Relaxed surfaces of Pt3Bi2S2 (I213)

Miller indices refer to the conventional cell with roughly a = 8.4 Å. A slab's termination, or an adsorbate's site, needn't be the most stable one. Unless it was free, the lattice is the bulk crystal's, which may come from another functional.

A (110) slab (16 Bi, 24 Pt and 16 S atoms), relaxed in r2SCAN with the first 22 atoms held:
56
Lattice="7.3571 0 0 -2.4524 13.8727 0 0 0 26.4741" pbc="T T F"
Bi -0.043 5.262 11.631
Bi 2.41 12.199 11.631
Bi 2.58 1.734 11.735
S 6.469 1.734 11.735
S 1.564 8.67 11.735
Bi 5.032 8.67 11.735
Pt 5.109 3.612 11.985
S 3.566 5.362 12.011
Pt 0.204 10.549 11.985
S -1.339 12.298 12.011
Pt 5.109 0.579 13.237
Pt 0.204 7.515 13.237
Pt 2.248 1.59 14.489
S 1.114 3.627 14.463
Pt 4.701 8.526 14.489
S 3.566 10.564 14.463
Bi 4.862 3.348 14.739
S 6.018 6.618 14.739
Bi -0.043 10.284 14.739
S 1.114 13.554 14.739
Bi 7.315 0.06 14.843
Bi 2.41 6.997 14.843
Pt 2.708 4.986 8.212
S 6.047 7.175 8.448
S 3.538 0.17 8.481
Bi 2.606 7.618 8.574
S 3.623 10.24 8.578
S 1.172 3.303 8.661
Pt -0.142 5.199 8.748
Pt 2.135 11.975 8.75
Bi 4.68 13.577 8.742
Bi 4.975 3.671 8.872
Bi -0.193 10.558 8.928
Pt 0.281 8.003 9.929
Pt 5.133 1.025 10.002
Pt 4.565 6.465 10.155
Pt -0.313 13.358 10.217
Pt 4.735 11.163 10.424
Pt 2.175 4.094 10.66
Pt 2.733 4.466 15.884
Pt 5.114 11.37 15.993
Pt -0.233 2.936 16.222
Pt 2.254 10.016 16.318
Pt 4.674 0.625 16.534
Pt -0.163 7.592 16.495
Bi 4.88 8.901 17.493
Pt 0.243 0.167 17.707
Bi 2.269 1.97 17.678
S 3.973 5.246 17.748
Pt 2.775 7.204 17.707
Bi -0.374 5.182 17.825
S -0.964 12.12 17.813
Bi 1.752 12.204 17.837
S 6.021 1.824 18.004
S 1.149 8.811 18.012
Pt 2.015 4.537 18.665

A (110) slab (8 Bi, 12 Pt and 8 S atoms), relaxed in r2SCAN with the first 13 atoms held:
28
Lattice="7.3571 0 0 -2.4524 6.9363 0 0 0 25.2483" pbc="T T F"
Bi -0.043 5.142 10.405
Bi 4.862 1.854 10.509
S 3.566 5.521 10.509
S 1.114 1.575 10.785
Pt 2.248 3.612 10.759
Pt 5.109 4.624 12.011
S 1.114 6.777 13.237
Pt 5.109 1.59 13.263
S -0.888 3.468 13.513
Bi 2.58 3.468 13.513
Bi 4.862 6.876 13.617
Pt 2.248 1.011 14.765
Pt 2.248 5.781 15.015
S 6.045 3.309 7.243
Bi -2.194 6.914 7.528
S 1.54 6.867 7.468
Pt 0.318 4.951 7.601
Bi 2.47 3.306 7.759
Pt 4.741 4.551 8.766
Pt -0.256 2.226 9.017
Pt 2.6 0.739 9.171
Pt 5.153 4.128 15.3
Pt 7.024 0.139 16.582
Bi 4.663 1.469 16.571
S 1.09 1.94 16.608
Bi 0.155 4.781 16.562
S 3.597 5.003 16.8
Pt 2.347 0.26 17.518

A (100) slab (12 Bi, 18 Pt and 12 S atoms), relaxed in r2SCAN with the first 14 atoms held:
42
Lattice="8.4952 0 0 0 8.4952 0 0 0 25.5062" pbc="T T F"
Bi 8.422 4.321 11.478
Bi 0.074 8.422 11.478
Bi 4.321 4.321 11.625
Pt 2.124 6.018 11.551
Pt 6.371 6.725 11.551
Bi 4.174 8.422 11.625
Pt 4.248 2.124 13.322
S 6.567 1.929 13.48
S 1.929 2.319 13.48
Pt 1.77 0 13.675
Pt 6.725 4.248 13.675
S 1.929 6.176 13.87
S 6.567 6.567 13.87
Pt 4.248 6.371 14.029
Bi 0.062 0.292 7.274
Bi 4.188 0.46 7.262
Bi 4.307 3.787 7.262
Bi 8.434 3.955 7.274
Pt 6.394 2.001 7.78
Pt 2.101 2.246 7.78
Pt 0 6.371 8.973
S 2.307 6.164 9.2
S 6.188 6.579 9.2
Pt 5.999 4.295 9.523
Pt 2.497 8.448 9.523
Pt 0 2.124 9.639
S 6.206 2.003 10.059
S 2.289 2.244 10.059
Pt 6.267 1.838 15.778
Pt 2.228 2.409 15.778
Bi 0.033 4.307 15.75
Bi 8.463 8.435 15.75
Bi 3.992 4.508 16.131
Bi 4.503 8.235 16.131
Pt 0 2.124 17.412
Pt 0 6.371 17.544
Pt 6.251 4.569 17.647
Pt 2.244 8.174 17.647
S 2.251 5.905 17.87
S 6.245 6.838 17.87
S 2.213 1.933 18.055
S 6.283 2.314 18.055

A (111) slab (20 Bi, 30 Pt and 20 S atoms), relaxed in r2SCAN with the first 24 atoms held:
70
Lattice="12.0141 0 0 6.007 10.4045 0 0 0 27.1725" pbc="T T F"
S 12.29 3.309 12.135
S 8.735 8.511 12.135
S 15.018 8.989 12.135
S 6.007 3.468 12.585
Pt 2.754 0.144 13.27
Pt 10.512 2.313 13.27
Pt 4.755 7.948 13.27
Bi 9.115 5.142 13.431
Bi 15.018 5.323 13.431
Bi 11.91 10.344 13.431
Bi 0 0 13.601
Pt 12.264 5.058 13.678
Pt 10.262 7.659 13.678
Pt 13.516 8.092 13.678
S 8.735 1.575 14.587
S 3.004 2.053 14.587
S 6.283 6.777 14.587
S 12.014 6.936 15.038
Pt 4.755 1.011 15.722
Pt 8.761 3.612 15.722
Pt 4.505 5.781 15.722
Bi 11.91 3.408 15.883
Bi 15.122 8.61 15.883
Bi 9.011 8.791 15.883
S 8.857 1.237 7.361
S 2.65 2.115 7.361
S 6.514 7.052 7.361
Bi 11.627 3.22 8.399
Bi 15.426 8.459 8.399
Bi 8.989 9.13 8.399
Pt 4.341 1.296 8.639
Pt 8.721 3.112 8.639
Bi 6.007 3.468 8.594
Pt 4.958 5.997 8.639
Pt 10.371 0.632 8.997
Pt 1.369 1.107 8.997
Pt 6.281 8.666 8.997
S 14.941 5.21 9.547
S 9.056 5.264 9.547
S 12.045 10.334 9.547
S 0 0 10.489
Pt 10.861 4.43 10.724
Pt 14.761 7.191 10.724
Pt 10.42 9.188 10.724
Bi 8.895 1.592 11.108
Bi 2.938 1.905 11.108
Bi 6.188 6.907 11.108
Pt 6.095 1.56 11.212
Pt 4.311 4.346 11.212
Pt 7.615 4.498 11.212
Bi 12.014 6.936 11.191
Bi 6.007 3.468 15.886
Pt 10.293 0.73 16.129
Pt 1.492 1.126 16.129
Pt 6.236 8.549 16.129
S 6.582 0.123 16.953
S 2.822 4.642 16.953
S 8.616 5.639 16.953
S 0 0 17.518
Pt 10.507 4.704 17.8
Pt 14.701 6.748 17.8
Pt 10.834 9.357 17.8
Bi 12.014 6.936 17.958
Bi 3.251 1.217 18.291
Bi 9.335 2.207 18.291
Bi 5.435 6.981 18.291
Pt 6.669 1.899 18.366
Pt 4.317 3.679 18.366
Pt 7.034 4.826 18.366
S 6.007 3.468 19.946

A (310) slab (16 Bi, 24 Pt and 16 S atoms), relaxed in r2SCAN with the first 21 atoms held:
56
Lattice="8.4952 0 0 -4.2476 13.4321 0 0 0 26.1242" pbc="T T F"
Pt 2.124 9.962 11.17
S -1.929 12.336 11.383
Bi 4.321 5.28 11.553
Bi -0.074 5.419 11.6
Pt 4.248 12.424 11.618
S 1.929 12.212 11.753
Pt 6.018 7.388 12.178
S 1.929 2.563 12.603
Pt 4.248 2.351 12.738
Bi -0.074 9.356 12.756
Bi 4.321 9.496 12.803
S 6.567 2.44 12.973
Pt 2.124 4.813 13.186
Pt -1.77 11.417 13.521
Pt 6.371 4.59 13.857
S 2.319 6.963 14.069
Bi -4.174 13.339 14.24
Bi 4.174 0.047 14.286
Pt 0 7.051 14.305
S 6.176 6.839 14.44
Pt 1.77 2.015 14.865
S 2.229 13.269 7.289
S -1.812 13.157 7.517
Pt -4.051 13.321 7.933
Pt 2.153 1.797 8.527
Bi -0.372 11.037 8.481
Pt 6.526 1.726 8.585
S 6.17 4.012 8.648
S 1.667 3.986 9.094
Bi 4.115 10.833 9.131
Pt 3.923 3.941 9.178
Pt 1.709 12.471 9.437
S -2.2 7.938 9.911
Bi 4.263 1.265 10.188
S 2.355 7.849 10.235
Pt 0.078 7.833 10.35
Bi 0.156 1.494 10.381
Pt -1.99 10.2 10.447
Pt 6.643 3.381 10.83
S 1.721 10.485 15.027
Bi 4.139 3.892 15.543
Pt 3.928 10.084 15.52
Bi 0.078 4.091 15.584
S -2.224 10.335 15.596
Pt 2.198 12.671 15.607
Pt 2.228 5.836 16.05
Pt -2.446 12.499 16.489
Pt 4.038 1.416 16.776
S 6.311 1.134 17.018
S 1.762 1.303 17.114
Bi 0.191 7.462 17.108
Bi 3.463 7.932 17.325
Pt 1.463 9.861 17.32
Pt 0.947 12.603 17.91
Bi 3.614 11.608 17.962
Bi -0.925 10.794 18.287
